Relaxed structures: Mg2TlInH6

Biaxial strain was applied to Mg2TlInH6 in the (100) plane. Positive strain is tensile. The atoms and the rest of the lattice relaxed, so that the only stress is the imposed one.

Mg2TlInH6 (P4/mmm), relaxed in PBE (VASP):
{"group": "P4/mmm", "cell": {"a": 4.016, "c": 16.091}, "sites": [["H", "2e", 0, 0.5, 0.5], ["H", "2f", 0, 0.5, 0], ["H", "2h", 0.5, 0.5, 0.1237], ["H", "2h", 0.5, 0.5, 0.3738], ["H", "4i", 0, 0.5, 0.2469], ["In", "2g", 0, 0, 0.1234], ["Mg", "1c", 0.5, 0.5, 0], ["Mg", "1d", 0.5, 0.5, 0.5], ["Mg", "2h", 0.5, 0.5, 0.2475], ["Tl", "2g", 0, 0, 0.3736]]}

Mg2TlInH6 (P4/mmm), +1.2% biaxial strain in the (100) plane, relaxed in PBE (VASP):
{"group": "Pmmm", "cell": {"a": 3.981, "b": 4.064, "c": 16.284}, "sites": [["H", "1b", 0.5, 0, 0], ["H", "1d", 0.5, 0, 0.5], ["H", "1e", 0, 0.5, 0], ["H", "1g", 0, 0.5, 0.5], ["H", "2r", 0, 0.5, 0.2468], ["H", "2s", 0.5, 0, 0.2469], ["H", "2t", 0.5, 0.5, 0.1237], ["H", "2t", 0.5, 0.5, 0.3737], ["In", "2q", 0, 0, 0.1234], ["Mg", "1f", 0.5, 0.5, 0], ["Mg", "1h", 0.5, 0.5, 0.5], ["Mg", "2t", 0.5, 0.5, 0.2474], ["Tl", "2q", 0, 0, 0.3737]]}

Mg2TlInH6 (P4/mmm), +2.4% biaxial strain in the (100) plane, relaxed in PBE (VASP):
{"group": "Pmmm", "cell": {"a": 3.946, "b": 4.113, "c": 16.477}, "sites": [["H", "1b", 0.5, 0, 0], ["H", "1d", 0.5, 0, 0.5], ["H", "1e", 0, 0.5, 0], ["H", "1g", 0, 0.5, 0.5], ["H", "2r", 0, 0.5, 0.2468], ["H", "2s", 0.5, 0, 0.2468], ["H", "2t", 0.5, 0.5, 0.1236], ["H", "2t", 0.5, 0.5, 0.3737], ["In", "2q", 0, 0, 0.1235], ["Mg", "1f", 0.5, 0.5, 0], ["Mg", "1h", 0.5, 0.5, 0.5], ["Mg", "2t", 0.5, 0.5, 0.2473], ["Tl", "2q", 0, 0, 0.3737]]}

Mg2TlInH6 (P4/mmm), +3.6% biaxial strain in the (100) plane, relaxed in PBE (VASP):
{"group": "Pmmm", "cell": {"a": 3.913, "b": 4.161, "c": 16.67}, "sites": [["H", "1b", 0.5, 0, 0], ["H", "1d", 0.5, 0, 0.5], ["H", "1e", 0, 0.5, 0], ["H", "1g", 0, 0.5, 0.5], ["H", "2r", 0, 0.5, 0.2468], ["H", "2s", 0.5, 0, 0.2468], ["H", "2t", 0.5, 0.5, 0.1236], ["H", "2t", 0.5, 0.5, 0.3736], ["In", "2q", 0, 0, 0.1236], ["Mg", "1f", 0.5, 0.5, 0], ["Mg", "1h", 0.5, 0.5, 0.5], ["Mg", "2t", 0.5, 0.5, 0.2471], ["Tl", "2q", 0, 0, 0.3737]]}

Mg2TlInH6 (P4/mmm), +3.6% biaxial strain in the (100) plane, other dimensions held, relaxed in PBE (VASP):
{"group": "Pmmm", "cell": {"a": 4.016, "b": 4.161, "c": 16.67}, "sites": [["H", "1b", 0.5, 0, 0], ["H", "1d", 0.5, 0, 0.5], ["H", "1e", 0, 0.5, 0], ["H", "1g", 0, 0.5, 0.5], ["H", "2r", 0, 0.5, 0.2468], ["H", "2s", 0.5, 0, 0.2467], ["H", "2t", 0.5, 0.5, 0.1235], ["H", "2t", 0.5, 0.5, 0.3736], ["In", "2q", 0, 0, 0.1234], ["Mg", "1f", 0.5, 0.5, 0], ["Mg", "1h", 0.5, 0.5, 0.5], ["Mg", "2t", 0.5, 0.5, 0.2471], ["Tl", "2q", 0, 0, 0.3736]]}
